Relaxed structures: F-43m BeS(110) on P-4m2 InGaP2(100) [zincblende (110)]

4 cells of BeS(110) on 3 of InGaP2(100), with [1-10] along [011]; the film is strained by +1.6% and +0.3% in the plane and −0.2% along its normal. The learned potential PET-MAD placed the film on the substrate, for up to three pairs of terminations. DFT then relaxed up to 6 Å on each side of the interface, with the rest of the substrate held and the rest of the film rigid, and the same atoms of each slab alone.

The interface (44 Be, 18 Ga, 18 In, 36 P and 44 S atoms), relaxed in r2SCAN+rVV10:
160
Lattice="3.9847 5.7092 0 -7.9693 5.7092 0 0 0 56" pbc="T T F"
P -0.005 1.449 7.286
P -3.989 7.159 7.286
P -0.005 7.159 7.286
Ga -1.996 2.497 7.981
Ga -5.981 8.206 7.981
Ga -1.996 8.206 7.981
In 0.002 0.016 9.423
In -3.983 5.725 9.423
In 0.002 5.725 9.423
P -1.992 4.179 9.598
P 1.992 4.179 9.598
P -1.992 9.888 9.598
P 0.002 1.523 11.507
P -3.983 7.232 11.507
P 0.002 7.232 11.507
Ga -1.99 2.837 11.571
Ga -5.975 8.547 11.571
Ga -1.99 8.547 11.571
In 0 0 13.53
P -1.992 4.161 13.53
P 1.992 4.161 13.53
In -3.985 5.709 13.53
In 0 5.709 13.53
P -1.992 9.87 13.53
P 0 1.548 15.522
Ga -1.992 2.855 15.522
Ga 1.992 2.855 15.522
P -3.985 7.257 15.522
P 0 7.257 15.522
Ga -1.992 8.564 15.522
In 0 0 17.515
P -1.992 4.161 17.515
P 1.992 4.161 17.515
In -3.985 5.709 17.515
In 0 5.709 17.515
P -1.992 9.87 17.515
P 0 1.548 19.507
Ga -1.992 2.855 19.507
Ga 1.992 2.855 19.507
P -3.985 7.257 19.507
P 0 7.257 19.507
Ga -1.992 8.564 19.507
In 0 0 21.499
P -1.992 4.161 21.499
P 1.992 4.161 21.499
In -3.985 5.709 21.499
In 0 5.709 21.499
P -1.992 9.87 21.499
P 0 1.548 23.491
Ga -1.992 2.855 23.491
Ga 1.992 2.855 23.491
P -3.985 7.257 23.491
P 0 7.257 23.491
Ga -1.992 8.564 23.491
P 1.962 4.168 25.437
In -0.03 5.674 25.443
P -1.964 9.92 25.441
In 3.975 5.703 25.487
In -3.959 5.752 25.533
P -2.005 4.113 25.556
Ga 1.886 2.862 27.395
P -0.029 7.251 27.403
P -3.992 7.452 27.395
Ga -1.916 8.67 27.444
Ga -1.975 2.701 27.524
P 0.011 1.414 27.59
P -2.172 4.31 29.282
In -0.09 5.707 29.338
In -3.837 10.907 29.319
P 1.81 4.132 29.384
P -5.58 4.162 29.438
In -4.02 6.289 29.613
Be -0.794 9.035 31.334
S -2.669 3.998 31.415
Be 1.629 3.34 31.461
S -6.603 6.948 31.521
S -0.712 6.913 31.522
Be -2.704 6.198 31.632
S -4.441 9.793 31.83
Be -0.31 0.344 32.168
S 0.409 4.078 33.136
Be -1.538 3.339 33.181
S -5.519 4.059 33.23
Be -5.587 6.199 33.238
Be 0.329 6.187 33.22
S -1.669 1.245 33.304
S -3.606 6.908 33.339
Be -3.486 9.026 33.417
Be 1.374 3.35 34.933
S -2.558 4.054 34.929
Be -0.607 0.482 35.02
Be -4.551 3.343 34.953
Be -2.588 6.177 34.998
S -6.594 6.916 34.969
S -0.604 6.913 34.971
S -4.594 9.772 35.038
S -1.596 1.204 36.688
Be -1.594 3.338 36.688
S -5.581 4.059 36.688
S 0.396 4.059 36.688
Be -5.578 6.192 36.688
Be 0.399 6.192 36.688
S -3.589 6.913 36.688
Be -3.586 9.047 36.688
Be -0.598 0.483 38.404
Be -4.582 3.338 38.404
Be 1.395 3.338 38.404
S -2.593 4.059 38.404
Be -2.59 6.192 38.404
S -6.577 6.913 38.404
S -0.6 6.913 38.404
S -4.585 9.768 38.404
S -1.596 1.204 40.12
Be -1.594 3.338 40.12
S -5.581 4.059 40.12
S 0.396 4.059 40.12
Be -5.578 6.192 40.12
Be 0.399 6.192 40.12
S -3.589 6.913 40.12
Be -3.586 9.047 40.12
Be -0.598 0.483 41.836
Be -4.582 3.338 41.836
Be 1.395 3.338 41.836
S -2.593 4.059 41.836
Be -2.59 6.192 41.836
S -6.577 6.913 41.836
S -0.6 6.913 41.836
S -4.585 9.768 41.836
S -1.596 1.204 43.551
Be -1.594 3.338 43.552
S -5.581 4.059 43.551
S 0.396 4.059 43.551
Be -5.578 6.192 43.552
Be 0.399 6.192 43.552
S -3.589 6.913 43.551
Be -3.586 9.047 43.552
Be -0.595 0.48 45.239
Be -4.579 3.335 45.239
Be 1.398 3.335 45.239
Be -2.587 6.189 45.239
S -2.587 4.055 45.267
S -6.572 6.91 45.267
S -0.595 6.91 45.267
S -4.579 9.765 45.267
S -1.601 1.204 46.965
Be -1.595 3.335 47.015
S -5.586 4.059 46.965
S 0.391 4.059 46.965
Be -5.58 6.19 47.015
Be 0.397 6.19 47.015
S -3.593 6.914 46.965
Be -3.587 9.045 47.015
Be -0.321 0.28 48.266
Be -4.305 3.134 48.266
Be 1.672 3.134 48.266
Be -2.313 5.989 48.266
S -2.55 4.029 48.749
S -6.535 6.883 48.749
S -0.558 6.883 48.749
S -4.543 9.738 48.749

The strained slab of F-43m BeS(110) alone (44 Be and 44 S atoms), relaxed in r2SCAN+rVV10:
88
Lattice="3.9847 5.7092 0 -7.9693 5.7092 0 0 0 30.72" pbc="T T F"
S -2.562 4.037 6.721
S -6.547 6.891 6.721
S -0.57 6.891 6.721
S -4.554 9.746 6.721
Be -0.342 0.295 7.182
Be -4.327 3.15 7.182
Be 1.65 3.15 7.182
Be -2.335 6.004 7.182
Be -1.602 3.341 8.448
Be -5.587 6.195 8.448
Be 0.39 6.195 8.448
Be -3.594 9.05 8.448
S -1.605 1.208 8.506
S -5.59 4.062 8.506
S 0.387 4.062 8.506
S -3.597 6.917 8.506
Be -0.602 0.482 10.235
Be -4.587 3.337 10.235
Be 1.39 3.336 10.235
S -2.591 4.054 10.213
Be -2.595 6.191 10.235
S -6.576 6.909 10.213
S -0.599 6.909 10.213
S -4.584 9.764 10.213
S -1.604 1.207 11.929
Be -1.601 3.34 11.929
S -5.589 4.061 11.929
S 0.388 4.061 11.929
Be -5.586 6.195 11.929
Be 0.391 6.195 11.929
S -3.596 6.916 11.929
Be -3.594 9.049 11.929
Be -0.605 0.485 13.645
Be -4.59 3.34 13.645
Be 1.387 3.34 13.645
S -2.6 4.061 13.645
Be -2.597 6.195 13.645
S -6.585 6.916 13.645
S -0.608 6.916 13.645
S -4.593 9.77 13.645
S -1.604 1.207 15.36
Be -1.601 3.34 15.361
S -5.589 4.061 15.36
S 0.388 4.061 15.36
Be -5.586 6.195 15.361
Be 0.391 6.195 15.361
S -3.596 6.916 15.36
Be -3.594 9.049 15.361
Be -0.605 0.485 17.077
Be -4.59 3.34 17.077
Be 1.387 3.34 17.077
S -2.6 4.061 17.076
Be -2.597 6.195 17.077
S -6.585 6.916 17.076
S -0.608 6.916 17.076
S -4.593 9.77 17.076
S -1.604 1.207 18.792
Be -1.601 3.34 18.793
S -5.589 4.061 18.792
S 0.388 4.061 18.792
Be -5.586 6.195 18.793
Be 0.391 6.195 18.793
S -3.596 6.916 18.792
Be -3.594 9.049 18.793
Be -0.602 0.482 20.48
Be -4.587 3.337 20.48
Be 1.39 3.337 20.48
S -2.595 4.058 20.508
Be -2.595 6.192 20.48
S -6.579 6.912 20.508
S -0.602 6.912 20.508
S -4.587 9.767 20.508
S -1.609 1.207 22.206
S -5.593 4.061 22.206
S 0.384 4.061 22.206
S -3.601 6.916 22.206
Be -1.603 3.338 22.256
Be -5.587 6.193 22.256
Be 0.39 6.192 22.256
Be -3.595 9.047 22.256
Be -0.328 0.282 23.507
Be -4.313 3.137 23.507
Be 1.664 3.137 23.507
Be -2.321 5.992 23.507
S -2.558 4.031 23.99
S -6.542 6.886 23.99
S -0.566 6.886 23.99
S -4.55 9.74 23.99

The interface (44 Be, 18 Ga, 18 In, 36 P and 44 S atoms), relaxed in r2SCAN+rVV10:
160
Lattice="3.9847 5.7092 0 -7.9693 5.7092 0 0 0 56" pbc="T T F"
P -1.998 3.951 7.389
P 1.987 3.951 7.389
P -1.998 9.66 7.389
In -3.991 5.305 7.956
In -0.006 5.305 7.956
In -3.991 11.014 7.956
P 0.001 1.534 9.529
Ga -1.99 2.845 9.499
P -3.984 7.243 9.529
P 0.001 7.243 9.529
Ga -5.975 8.554 9.499
Ga -1.99 8.554 9.499
P -1.993 4.134 11.528
P 1.992 4.134 11.528
P -1.993 9.843 11.528
In -3.984 5.697 11.561
In 0.001 5.697 11.561
In -3.984 11.406 11.561
P 0 1.548 13.53
Ga -1.992 2.855 13.53
Ga 1.992 2.855 13.53
P -3.985 7.257 13.53
P 0 7.257 13.53
Ga -1.992 8.564 13.53
In 0 0 15.522
P -1.992 4.161 15.522
P 1.992 4.161 15.522
In -3.985 5.709 15.522
In 0 5.709 15.522
P -1.992 9.87 15.522
P 0 1.548 17.514
Ga -1.992 2.855 17.514
Ga 1.992 2.855 17.514
P -3.985 7.257 17.514
P 0 7.257 17.514
Ga -1.992 8.564 17.514
In 0 0 19.507
P -1.992 4.161 19.507
P 1.992 4.161 19.507
In -3.985 5.709 19.507
In 0 5.709 19.507
P -1.992 9.87 19.507
P 0 1.548 21.499
Ga -1.992 2.855 21.499
Ga 1.992 2.855 21.499
P -3.985 7.257 21.499
P 0 7.257 21.499
Ga -1.992 8.564 21.499
In 0 0 23.491
P -1.992 4.161 23.491
P 1.992 4.161 23.491
In -3.985 5.709 23.491
In 0 5.709 23.491
P -1.992 9.87 23.491
Ga -6.009 8.513 25.431
Ga -1.986 2.887 25.488
P -4.012 7.25 25.48
P 0.016 7.293 25.453
Ga -1.997 8.54 25.463
P -0.019 1.487 25.578
P 1.912 4.163 27.359
P -1.998 4.321 27.361
In -4.087 5.718 27.486
In 0.036 5.814 27.479
P -1.952 9.708 27.534
In -3.958 11.212 27.533
P -0.129 1.579 29.343
Ga 1.844 2.877 29.294
Ga -1.88 8.073 29.347
Ga -1.969 3.29 29.471
P 0.313 7.23 29.531
P -4.22 7.279 29.496
S 1.27 4.135 31.322
Be 1.176 6.283 31.308
S -0.702 1.288 31.426
Be -0.786 3.486 31.444
S -4.616 4.224 31.418
Be -4.354 6.337 31.455
S -2.421 7.035 31.759
Be -2.298 9.026 32.05
Be 2.299 3.438 33.089
Be -3.609 3.458 33.129
Be -7.525 6.294 33.127
S -5.58 7.044 33.083
S -1.621 4.166 33.216
S 0.459 7.012 33.178
S -3.674 9.908 33.196
Be -1.486 6.27 33.348
S -0.576 1.305 34.856
Be -0.608 3.431 34.89
S -4.611 4.164 34.873
S 1.379 4.16 34.86
Be -4.61 6.306 34.855
Be 1.423 6.294 34.882
Be -2.613 9.149 34.921
S -2.612 7.021 34.951
Be 0.389 0.587 36.597
Be -3.595 3.441 36.597
Be 2.381 3.441 36.597
S -1.606 4.162 36.597
Be -1.603 6.296 36.597
S -5.59 7.017 36.597
S 0.387 7.017 36.597
S -3.598 9.872 36.597
S -0.61 1.308 38.313
Be -0.607 3.441 38.313
S -4.594 4.162 38.313
S 1.383 4.162 38.313
Be -4.592 6.296 38.313
Be 1.385 6.296 38.313
S -2.602 7.017 38.313
Be -2.599 9.15 38.313
Be 0.389 0.587 40.029
Be -3.595 3.441 40.029
Be 2.381 3.441 40.029
S -1.606 4.162 40.029
Be -1.603 6.296 40.029
S -5.59 7.017 40.029
S 0.387 7.017 40.029
S -3.598 9.872 40.029
S -0.61 1.308 41.745
Be -0.607 3.441 41.745
S -4.594 4.162 41.745
S 1.383 4.162 41.745
Be -4.592 6.296 41.745
Be 1.385 6.296 41.745
S -2.602 7.017 41.745
Be -2.599 9.15 41.745
Be 0.389 0.587 43.461
Be -3.595 3.441 43.461
Be 2.381 3.441 43.461
S -1.606 4.162 43.46
Be -1.603 6.296 43.461
S -5.59 7.017 43.46
S 0.387 7.017 43.46
S -3.598 9.872 43.46
Be -0.604 3.438 45.148
Be -4.589 6.293 45.148
Be 1.388 6.293 45.148
Be -2.596 9.147 45.148
S -0.604 1.304 45.176
S -4.589 4.159 45.176
S 1.388 4.159 45.176
S -2.597 7.014 45.176
Be 0.388 0.584 46.924
Be -3.597 3.439 46.924
Be 2.38 3.439 46.924
S -1.611 4.163 46.874
Be -1.605 6.294 46.924
S -5.595 7.017 46.874
S 0.382 7.017 46.874
S -3.603 9.872 46.874
Be -0.33 3.238 48.175
Be -4.315 6.093 48.175
Be 1.662 6.093 48.175
Be -2.322 8.947 48.175
S -0.567 1.278 48.658
S -4.552 4.132 48.658
S 1.425 4.132 48.658
S -2.56 6.987 48.658
